Relaxed structures from a DFT study of randomly placed interstitial C atoms in NiSi (Pnma); 6.2 per 100 lattice sites, begun on the site that a learned potential chose

They can include metastable forms, forms that only their symmetry keeps from distorting, and reference structures, such as a clean host or a free molecule. Many lattices were held, and may come from another functional. Learned potentials proposed many of the starting structures, and made any amorphous part.

A periodic cell (12 C, 96 Ni and 96 Si atoms), relaxed in PBEsol with the lattice free:
204
Lattice="-0.0061 6.8891 -11.245 -10.1502 -6.915 -5.6435 -10.1639 6.9354 5.6446" pbc="T T T"
Si -11.811 0.508 -14.541
Ni -11.048 2.478 -14.099
Si -8.752 2.473 -13.663
Si -13.594 2.619 -13.551
Ni -10.057 4.348 -12.954
Ni -15.175 4.37 -13.039
Ni -5.02 4.083 -12.908
Ni -10.146 0.612 -12.829
Ni -7.615 0.858 -12.379
Ni -12.605 0.951 -12.271
Ni -7.542 4.217 -12.339
Ni -12.652 4.41 -12.334
Si -5.991 2.431 -11.725
Si -11.012 2.61 -11.72
Si -10.94 5.912 -11.662
Si -5.933 5.985 -11.716
Si -16.228 5.91 -11.648
Si -11.102 -0.925 -11.485
Si -14.345 4.309 -10.783
Si -9.182 4.286 -10.758
Si -9.266 -2.637 -10.704
Si -9.238 0.795 -10.737
Si -4.259 4.217 -10.71
Si -14.144 0.914 -10.608
Ni -7.572 -0.912 -10.21
Ni -7.66 2.483 -10.213
Ni -12.713 2.727 -10.188
Ni -2.707 5.894 -10.165
Ni -7.65 6.042 -10.232
Ni -12.873 -0.915 -10.128
Ni -17.886 5.936 -10.094
Ni -12.744 5.881 -10.108
C -9.586 -0.912 -9.902
Ni -5.141 2.364 -9.559
Ni -10.212 -4.346 -9.451
Ni -10.153 2.563 -9.545
Ni -0.094 5.862 -9.468
Ni -10.158 5.985 -9.53
Ni -5.191 6.174 -9.543
Ni -15.248 2.685 -9.39
Ni -15.324 5.951 -9.44
Si -6.591 4.265 -9.098
Si -11.858 7.705 -9.137
Si -11.856 -2.878 -8.9
Si -6.703 0.767 -8.944
Si -11.825 1.127 -8.869
Si -16.876 7.676 -8.907
Si -6.757 7.829 -8.883
Si -11.675 4.306 -8.848
Si -16.885 4.358 -8.75
Si -1.763 4.301 -8.746
Ni -11.056 -0.892 -8.46
Ni -4.463 4.292 -8.157
Si -8.488 6.08 -8.054
Si -8.582 9.657 -8.099
Si -8.751 -0.992 -8.046
Si -8.43 2.554 -8.046
Si -13.58 6.047 -7.969
Si -13.581 9.484 -8.035
Si -13.599 -0.849 -7.874
Si -3.491 2.371 -7.918
Si -18.732 6.009 -7.869
Si -13.564 2.694 -7.847
Si -3.504 6.229 -7.837
Ni -10.229 7.821 -7.737
C -8.201 7.904 -7.513
Ni -15.128 4.4 -7.366
Ni -15.143 7.773 -7.436
Ni -10.153 11.298 -7.406
Ni -10.111 -2.822 -7.251
Ni -5.12 0.835 -7.278
Ni -10.078 1.046 -7.26
Ni -10.004 4.243 -7.336
Ni -5.02 7.838 -7.306
Ni -15.093 0.948 -7.222
Ni -7.486 4.415 -6.963
Ni -7.626 0.604 -6.843
Ni -12.592 7.767 -6.754
Ni -7.591 11.291 -6.785
Ni -7.569 -2.674 -6.698
Ni -12.619 -2.63 -6.702
Ni -12.497 4.457 -6.661
Ni -12.694 11.198 -6.672
Ni -12.616 0.913 -6.638
Ni -2.495 4.304 -6.553
Ni -17.737 4.36 -6.581
C -5.529 4.197 -6.489
Si -10.971 6.179 -6.264
Si -6.077 5.996 -6.246
Si -16.138 6.11 -6.158
Si -11.076 9.445 -6.221
Si -11.015 -0.895 -6.126
Si -6.061 -0.925 -6.109
Si -16.057 2.76 -6.058
Si -6.012 9.723 -6.093
Si -11.092 -4.449 -5.985
Si -6.227 2.487 -6.026
Si -11.065 2.669 -6.049
Si -11.162 12.879 -6.043
Ni -8.544 2.598 -5.738
Si -8.423 7.889 -5.674
C -9.405 6.371 -5.256
Si -14.314 -2.665 -5.197
Si -14.238 4.516 -5.218
Si -14.238 7.749 -5.195
Si -9.274 11.237 -5.223
Si -9.305 -6.22 -5.118
Si -9.256 -2.724 -5.115
Si -9.259 0.642 -5.085
Si -4.255 0.861 -5.116
Si -4.235 4.319 -5.05
Ni -6.22 7.811 -5.076
C -9.526 9.32 -5.145
Si -14.297 0.982 -5.014
Si -9.158 4.515 -4.972
Ni -12.76 -0.877 -4.718
Ni -7.657 -4.507 -4.589
Ni -7.738 -0.964 -4.556
Ni -2.678 2.473 -4.551
Ni -12.682 2.906 -4.551
Ni -12.827 -4.348 -4.537
Ni -17.798 2.725 -4.484
Ni -12.637 6.115 -4.53
Ni -12.75 9.549 -4.519
C -9.672 -4.478 -4.362
Ni -7.699 9.701 -4.365
C -4.574 -0.776 -4.238
C -7.058 2.629 -4.249
Ni -7.73 6.089 -4.17
Ni -15.32 -1.028 -4.06
Ni -15.22 2.964 -3.975
Ni -10.214 -0.988 -3.882
Ni -10.225 2.535 -3.88
Ni -15.277 6.088 -3.904
Ni -5.058 2.541 -3.818
Ni -5.164 6.02 -3.723
Ni -10.217 6.508 -3.576
Si -17.043 0.841 -3.467
Si -11.67 0.888 -3.531
Ni -10.329 9.612 -3.471
Si -6.808 -2.876 -3.304
Si -11.87 -2.414 -3.324
Si -6.825 1.034 -3.31
Si -6.794 4.246 -3.261
Si -1.628 0.845 -3.237
Si -16.845 4.39 -3.224
Si -11.581 4.462 -3.193
Si -11.856 7.896 -3.182
Si -6.721 7.902 -2.956
Ni -5.982 -0.896 -2.82
Ni -15.028 0.936 -2.74
Ni -9.363 4.47 -2.633
Si -13.654 -0.888 -2.462
Si -13.568 2.775 -2.404
Si -8.529 -0.925 -2.315
Si -3.674 -0.879 -2.336
C -13.103 0.943 -2.336
Si -18.692 2.542 -2.273
Si -13.683 6.13 -2.342
Si -8.575 2.49 -2.16
Si -3.456 2.532 -2.245
Si -8.561 9.572 -2.097
Si -8.491 6.378 -1.935
Ni -5.022 4.287 -1.77
Ni -10.089 0.855 -1.7
Ni -5.045 0.986 -1.628
Ni -15.191 4.266 -1.626
Ni -10.178 11.312 -1.558
Ni -10.189 7.866 -1.534
Ni -17.833 0.768 -1.06
Ni -7.551 0.78 -1.098
C -10.737 4.373 -1.142
Ni -12.727 4.549 -1.112
C -15.811 0.734 -1.005
Ni -2.511 0.771 -1.038
Ni -7.508 4.316 -1.041
Ni -12.73 7.735 -0.966
Ni -7.453 7.992 -0.782
Ni -12.452 0.575 -0.634
Si -16.109 2.504 -0.46
Si -11.217 2.585 -0.484
Si -6.002 2.63 -0.458
Si -5.948 6.039 -0.543
Si -11.116 6.133 -0.412
Si -11.147 9.544 -0.388
Ni -13.455 2.639 0.137
Si -9.328 4.349 0.317
Si -14.471 0.684 0.483
Si -9.231 0.879 0.51
Si -4.177 0.918 0.515
Si -14.449 4.51 0.585
Si -9.272 7.852 0.593
Ni -7.754 6.025 0.944
Ni -7.723 2.634 0.982
Ni -12.722 6.103 1.176
Ni -10.227 2.709 1.628
C -12.23 2.631 1.658
Ni -10.248 6.04 1.733
Ni -15.357 2.585 1.759
Ni -5.16 2.614 1.818
Si -6.718 4.344 2.243
Si -11.828 4.385 2.371
Si -8.557 6.065 3.206
Ni -10.156 7.715 3.963

A periodic cell (12 C, 96 Ni and 96 Si atoms), relaxed in PBEsol with the lattice free:
204
Lattice="0.0092 0.0395 -11.1747 -10.6421 -9.9556 0.0438 -10.682 9.9962 -0.0268" pbc="T T T"
Si -9.737 -8.905 -10.935
Ni -14.112 -0.783 -10.919
Si -9.838 4.165 -10.941
Si -4.244 0.762 -10.849
Si -9.543 0.956 -10.835
Si -14.873 -5.779 -10.662
Si -4.275 -2.48 -10.732
Si -9.623 -2.302 -10.696
Si -15.138 4.235 -10.732
Si -9.606 -5.62 -10.649
Si -15.01 -2.693 -10.559
Si -15.227 1.071 -10.636
Ni -8.156 2.762 -10.619
Si -9.67 7.003 -10.573
Ni -13.157 -7.296 -10.156
Ni -7.911 5.554 -10.151
Ni -8.073 -7.353 -10.112
Ni -13.215 -4.128 -10.127
Ni -7.984 -3.91 -10.133
Ni -7.906 -0.808 -10.065
Ni -2.592 -0.836 -10.069
Ni -13.52 2.543 -10.096
Ni -13.445 5.828 -10.089
C -4.679 2.456 -9.959
C -18.063 -0.802 -9.663
C -12.487 -0.752 -9.719
Ni -10.757 9.444 -9.563
Ni -10.617 -7.371 -9.466
Ni -5.241 -0.859 -9.465
Ni -10.453 -0.573 -9.478
Ni -10.782 2.456 -9.507
Ni -10.939 5.499 -9.485
Ni -16.058 -4.237 -9.378
Ni -5.365 -4.084 -9.433
Ni -10.599 -3.934 -9.383
Ni -16.061 -0.846 -9.392
Ni -16.184 2.676 -9.413
C -7.428 2.319 -8.956
Si -7.089 -5.655 -8.874
Si -17.743 -2.577 -8.895
Si -17.701 0.969 -8.905
Si -1.552 0.966 -8.898
Si -12.195 -5.706 -8.817
Si -12.258 -2.364 -8.809
Si -6.903 -2.401 -8.78
Si -12.471 0.884 -8.808
Si -12.542 4.087 -8.799
Si -12.283 7.486 -8.827
Ni -3.763 1.048 -8.726
Si -6.75 0.636 -8.565
Si -7.011 4.139 -8.643
Ni -10.103 7.476 -8.275
Si -19.491 -0.681 -8.224
Si -14.123 -3.865 -8.073
Ni -5.511 2.53 -8.142
Si -9.092 5.523 -8.077
Si -8.935 -7.393 -7.897
Si -8.876 -3.944 -7.897
Si -8.856 -0.744 -7.914
Si -9.065 2.376 -7.941
Si -14.458 2.498 -7.928
Si -14.394 5.793 -7.934
Si -3.544 -0.943 -7.84
Si -14.61 -0.887 -7.732
Si -3.362 2.796 -7.461
Ni -10.473 -5.626 -7.351
Ni -16.07 4.218 -7.356
Ni -10.542 -9.089 -7.299
Ni -5.203 -2.429 -7.286
Ni -10.523 -2.207 -7.282
Ni -10.699 0.829 -7.286
Ni -16.094 0.886 -7.308
Ni -10.795 4.003 -7.338
Ni -16.083 -2.69 -7.22
Ni -15.419 -5.307 -7.126
C -11.495 7.406 -6.893
Ni -8.031 7.423 -6.856
C -6.177 0.953 -6.796
C -6.473 3.928 -6.794
Ni -7.924 -5.682 -6.675
Ni -18.651 0.842 -6.705
Ni -13.505 0.8 -6.673
Ni -12.967 -5.424 -6.617
Ni -13.268 -2.362 -6.632
Ni -7.791 -2.346 -6.603
Ni -2.472 0.861 -6.589
Ni -13.462 4.138 -6.647
Ni -8.395 4.052 -6.556
Ni -13.438 7.371 -6.617
Ni -8.169 0.827 -6.453
Si -11.47 -7.314 -6.105
Si -11.359 -3.901 -6.052
Si -17.075 -0.897 -6.072
Si -1.042 -0.827 -6.085
Si -17.084 2.559 -6.104
Si -11.826 5.68 -6.09
Si -6.275 -4.067 -6.027
Si -6.046 -0.751 -6.03
Si -11.818 -0.73 -6.005
Si -11.871 2.429 -6.021
Si -6.608 5.724 -6.043
Si -6.466 2.44 -5.695
Si -9.959 7.506 -5.644
Si -20.368 0.855 -5.19
Si -15.2 4.223 -5.166
Si -9.569 -5.653 -5.148
Si -15.063 -2.526 -5.092
Si -9.528 -2.354 -5.126
Si -15.231 0.818 -5.109
Si -9.928 0.879 -5.058
Si -4.149 0.912 -5.103
Si -10.025 4.085 -5.065
Si -14.714 -5.732 -5.022
Si -4.322 -2.457 -5.017
Ni -8.688 5.948 -4.779
Ni -18.809 -0.856 -4.551
Ni -13.662 2.548 -4.625
Ni -13.118 -7.417 -4.489
Ni -8.049 -7.442 -4.534
Ni -12.969 -4.024 -4.532
Ni -7.98 -3.982 -4.513
Ni -13.584 -0.842 -4.488
Ni -2.629 -0.732 -4.453
Ni -13.499 5.797 -4.522
Ni -7.601 -0.69 -4.448
Ni -8.343 2.451 -4.44
C -9.45 -0.741 -4.203
C -6.871 5.648 -4.231
C -14.901 -4.12 -4.122
Ni -10.584 -7.267 -3.963
Ni -10.764 8.844 -4.023
Ni -5.099 2.539 -3.898
Ni -16.242 2.565 -3.916
Ni -11.003 5.886 -3.949
Ni -5.368 -4.1 -3.813
Ni -10.552 -3.997 -3.827
Ni -16.17 -0.881 -3.819
Ni -5.195 -0.703 -3.835
Ni -10.985 2.456 -3.806
Ni -11.252 -0.625 -3.718
Si -17.802 -2.543 -3.355
Si -12.126 -5.716 -3.265
Si -7.06 -5.706 -3.274
Si -17.761 0.835 -3.281
Si -12.758 0.989 -3.258
Si -6.932 4.004 -3.303
Si -12.578 4.115 -3.296
Si -12.474 7.5 -3.251
Si -6.877 -2.407 -3.207
Si -1.316 0.85 -3.231
Si -6.826 1.052 -3.242
Si -12.358 -2.438 -3.138
Ni -20.308 0.763 -2.891
Ni -16.274 -3.992 -2.714
Si -9.249 5.77 -2.535
Si -14.119 -4.187 -2.381
Si -9.046 -0.693 -2.353
Si -14.621 2.568 -2.396
Si -3.391 2.571 -2.376
Si -8.895 -7.187 -2.323
Si -8.912 -3.962 -2.294
Si -19.668 -1.273 -2.326
Si -14.361 -0.81 -2.259
Si -3.545 -0.794 -2.299
Si -9.136 2.65 -2.345
Si -14.323 5.832 -2.311
Ni -5.151 -2.477 -1.776
Ni -5.069 0.991 -1.78
Ni -10.866 4.129 -1.842
Ni -16.057 4.289 -1.751
Ni -10.494 -5.661 -1.694
Ni -11.136 0.847 -1.677
Ni -5.167 3.857 -1.682
Ni -10.765 7.393 -1.681
Ni -10.626 -2.266 -1.641
Ni -16.126 0.693 -1.623
C -9.235 0.995 -1.524
C -11.218 -9.064 -1.334
Ni -15.982 -2.089 -1.347
Ni -8.033 4.372 -1.263
Ni -7.895 7.009 -1.173
Ni -13.131 -5.688 -1.064
Ni -13.275 -2.643 -1.067
Ni -7.947 -2.283 -1.09
Ni -2.572 0.869 -1.104
Ni -18.609 1.054 -1.135
Ni -13.563 1.107 -1.109
Ni -13.471 4.103 -1.067
Ni -13.245 7.522 -1.052
Ni -7.907 -5.622 -1.009
Ni -7.427 0.747 -0.957
Si -11.543 -7.325 -0.531
Si -6.29 -4.003 -0.466
Si -0.869 -0.806 -0.472
Si -17.042 2.579 -0.51
Si -6.154 5.65 -0.493
Si -11.78 5.728 -0.472
Si -11.484 -4.018 -0.407
Si -6.108 -0.919 -0.431
Si -11.922 -0.766 -0.375
Si -11.846 2.54 -0.439
Si -17.472 -0.809 -0.339
Si -6.093 2.464 -0.227
Ni -19.682 -1.033 -0.04

A periodic cell (12 C, 96 Ni and 96 Si atoms), relaxed in PBEsol with the lattice free:
204
Lattice="5.1469 0.0532 -11.2901 10.3211 6.7372 5.6259 5.1615 -13.5346 0.0696" pbc="T T T"
Si 6.159 -2.612 -10.384
Ni 7.683 -7.62 -10.139
Ni 7.754 -4.242 -10.108
Ni 5.123 -0.568 -9.558
Ni 10.232 -7.623 -9.46
Ni 10.249 -4.215 -9.547
Ni 10.217 -10.904 -9.418
C 8.234 -0.595 -9.367
Ni 10.268 -0.441 -9.002
Si 8.702 -5.928 -8.869
Si 8.748 -2.396 -8.931
Si 8.659 1.188 -8.862
Si 8.642 -9.265 -8.835
Si 13.735 -9.34 -8.64
Si 11.92 -4.371 -8.032
Ni 5.741 -2.432 -8.029
Si 11.877 -10.934 -7.868
Si 6.843 -7.592 -7.891
Si 11.904 -7.64 -7.871
Si 6.898 -4.351 -7.924
Si 6.961 -0.613 -7.927
Si 12.006 -1.115 -7.707
Ni 10.388 -2.655 -7.375
Ni 10.31 -9.269 -7.288
Ni 10.364 -5.959 -7.329
Ni 5.204 0.849 -7.32
Ni 10.365 1.267 -7.266
Ni 15.628 -9.422 -7.193
Ni 15.552 -6.101 -7.172
Ni 13.01 -2.857 -6.774
Ni 7.905 -2.54 -6.737
Ni 7.78 -9.253 -6.629
Ni 7.787 -5.956 -6.618
Ni 12.951 -5.935 -6.629
Ni 7.86 1.08 -6.628
Ni 12.965 1.196 -6.579
Ni 12.855 -9.303 -6.522
C 4.551 -2.533 -6.487
Ni 13.084 4.225 -6.451
Si 9.589 -0.755 -6.212
Si 9.367 -10.96 -6.055
Si 9.35 -4.265 -6.079
Si 14.699 -4.261 -6.075
Si 14.552 -7.717 -5.963
Si 9.374 -7.588 -6.038
Si 14.713 2.554 -5.994
Si 14.457 6.165 -6.02
Si 14.307 -0.821 -5.88
Si 9.371 2.711 -5.865
Si 4.254 -0.781 -5.778
Ni 12.091 -0.852 -5.419
Si 6.102 -2.552 -5.325
Si 6.043 -5.949 -5.167
Si 11.225 -2.85 -5.168
Si 6.159 0.955 -5.179
Si 6.031 -9.24 -5.143
Si 11.242 -5.879 -5.125
Si 16.418 -2.5 -5.134
Si 16.465 0.77 -5.103
Si 11.166 -9.234 -5.03
Si 16.45 -5.985 -5.029
Si 11.207 1.139 -5.004
Si 11.298 4.239 -5.027
Ni 7.852 -0.861 -4.71
Ni 7.584 -10.904 -4.631
Ni 7.639 -7.57 -4.561
Ni 12.95 -4.273 -4.596
Ni 7.58 -4.199 -4.611
Ni 12.843 -7.616 -4.47
Ni 17.991 -4.201 -4.497
Ni 2.392 -0.78 -4.504
C 5.858 -0.815 -4.493
Ni 7.639 2.64 -4.452
Ni 18.032 -7.618 -4.362
Ni 12.951 2.605 -4.423
C 13.514 -0.895 -3.995
Ni 10.224 -10.96 -3.893
Ni 5.044 -7.59 -3.875
Ni 5.016 -4.35 -3.921
Ni 15.514 -4.199 -3.869
Ni 10.19 -0.954 -3.881
Ni 10.2 -7.484 -3.844
Ni 10.106 -4.253 -3.845
Ni 15.529 -0.865 -3.785
Ni 15.487 2.319 -3.822
Ni 15.454 -7.634 -3.692
Ni 10.197 2.662 -3.673
Si 8.547 -9.268 -3.373
Si 8.692 0.801 -3.366
Si 8.516 -12.431 -3.278
Si 8.537 -5.884 -3.293
Si 13.915 -5.896 -3.317
Si 3.305 -2.834 -3.27
Si 13.892 -2.632 -3.252
Si 18.983 -5.88 -3.181
Si 8.559 -2.543 -3.212
Si 13.842 0.846 -3.245
Si 13.963 4.288 -3.178
Ni 4.37 -0.889 -3.12
Si 13.711 -9.224 -2.989
Si 6.557 -0.83 -2.568
Si 11.936 -4.149 -2.473
Si 12.023 -0.955 -2.523
Si 6.702 -10.877 -2.398
Si 6.725 -7.597 -2.367
Si 6.739 -4.34 -2.429
Si 11.902 -7.375 -2.346
Si 17.191 -4.202 -2.277
Si 12.039 2.571 -2.287
Si 6.72 2.664 -2.347
Si 17.166 -7.613 -2.187
Si 1.783 -0.796 -2.234
Ni 10.569 0.769 -1.996
Ni 10.158 -9.313 -1.891
Ni 10.276 -5.763 -1.839
Ni 15.604 -5.794 -1.755
Ni 5.079 -2.885 -1.833
Ni 10.373 -2.581 -1.787
C 7.122 -2.535 -1.788
Ni 5.031 1.137 -1.824
Ni 5.111 -9.272 -1.733
Ni 5.154 -5.98 -1.723
Ni 15.548 -2.545 -1.727
Ni 15.521 0.806 -1.705
Ni 10.416 4.244 -1.715
C 12.148 -9.055 -1.543
Ni 7.531 0.836 -1.342
Ni 13.03 -5.685 -1.22
Ni 7.715 -12.405 -1.091
Ni 7.686 -9.226 -1.074
Ni 2.639 -2.854 -1.06
Ni 12.893 -2.553 -1.088
Ni 12.979 0.751 -1.123
Ni 7.731 -5.957 -1.043
Ni 18.145 -5.929 -0.966
Ni 12.893 4.23 -0.983
Si 9.291 2.331 -0.924
Si 4.129 -0.911 -0.796
Si 9.292 -7.582 -0.614
Si 9.257 -0.491 -0.629
Si 14.752 -7.463 -0.543
Si 14.574 -4.168 -0.455
Si 14.51 -0.902 -0.47
Si 9.247 -10.828 -0.426
Si 4.15 -7.639 -0.427
Si 4.219 -4.377 -0.393
Si 14.46 2.408 -0.423
Si 9.414 -4.395 -0.278
Ni 8.437 -2.442 -0.172
Ni 12.699 -7.773 0.082
Si 11.234 -9.372 0.249
Si 11.374 -5.835 0.246
Si 6.223 -2.738 0.199
Ni 2.086 -0.855 0.222
Si 11.213 0.744 0.268
Si 5.769 0.841 0.273
Si 11.088 -2.526 0.423
Si 6.096 -12.455 0.516
Si 5.983 -9.303 0.479
Si 6.057 -6.033 0.527
Si 16.376 -5.903 0.525
C 5.544 -1.037 0.502
Ni 9.147 4.068 0.463
C 10.747 -7.53 0.58
Ni 7.408 2.319 0.554
Si 11.344 4.169 0.614
Ni 12.756 -0.919 1.031
Ni 7.634 -7.798 1.145
Ni 7.614 -4.431 1.134
Ni 12.88 -4.243 1.081
Ni 7.542 -0.467 1.074
Ni 12.754 2.308 1.052
Ni 7.636 -10.814 1.165
C 10.863 -4.273 1.282
Ni 5.062 2.713 1.649
Ni 15.329 -4.213 1.747
Ni 10.166 -0.773 1.677
Ni 10.351 2.305 1.652
C 13.395 -7.656 1.935
Ni 15.508 -7.565 1.935
C 8.463 2.826 2.038
Si 8.563 -2.355 2.2
Ni 10.152 -7.892 2.298
Si 13.771 -2.528 2.342
Si 13.808 -5.877 2.424
Si 13.752 0.732 2.392
Si 8.619 -6.259 2.47
Si 8.719 0.934 2.463
Ni 9.477 -4.276 2.805
Si 8.999 4.391 2.838
C 6.894 0.549 2.955
Si 6.891 2.635 3.126
Si 11.718 -4.267 3.216
Si 11.922 -0.905 3.247
Si 11.738 2.395 3.402
Si 12.088 -7.723 3.484
Ni 15.489 -5.824 3.956
Ni 10.294 -2.312 4.038
Ni 10.314 0.601 4.056
Ni 10.586 4.45 4.368
Ni 12.856 -2.645 4.525
Ni 12.909 -5.812 4.604
Ni 12.896 0.754 4.592
Si 14.503 -4.199 5.239
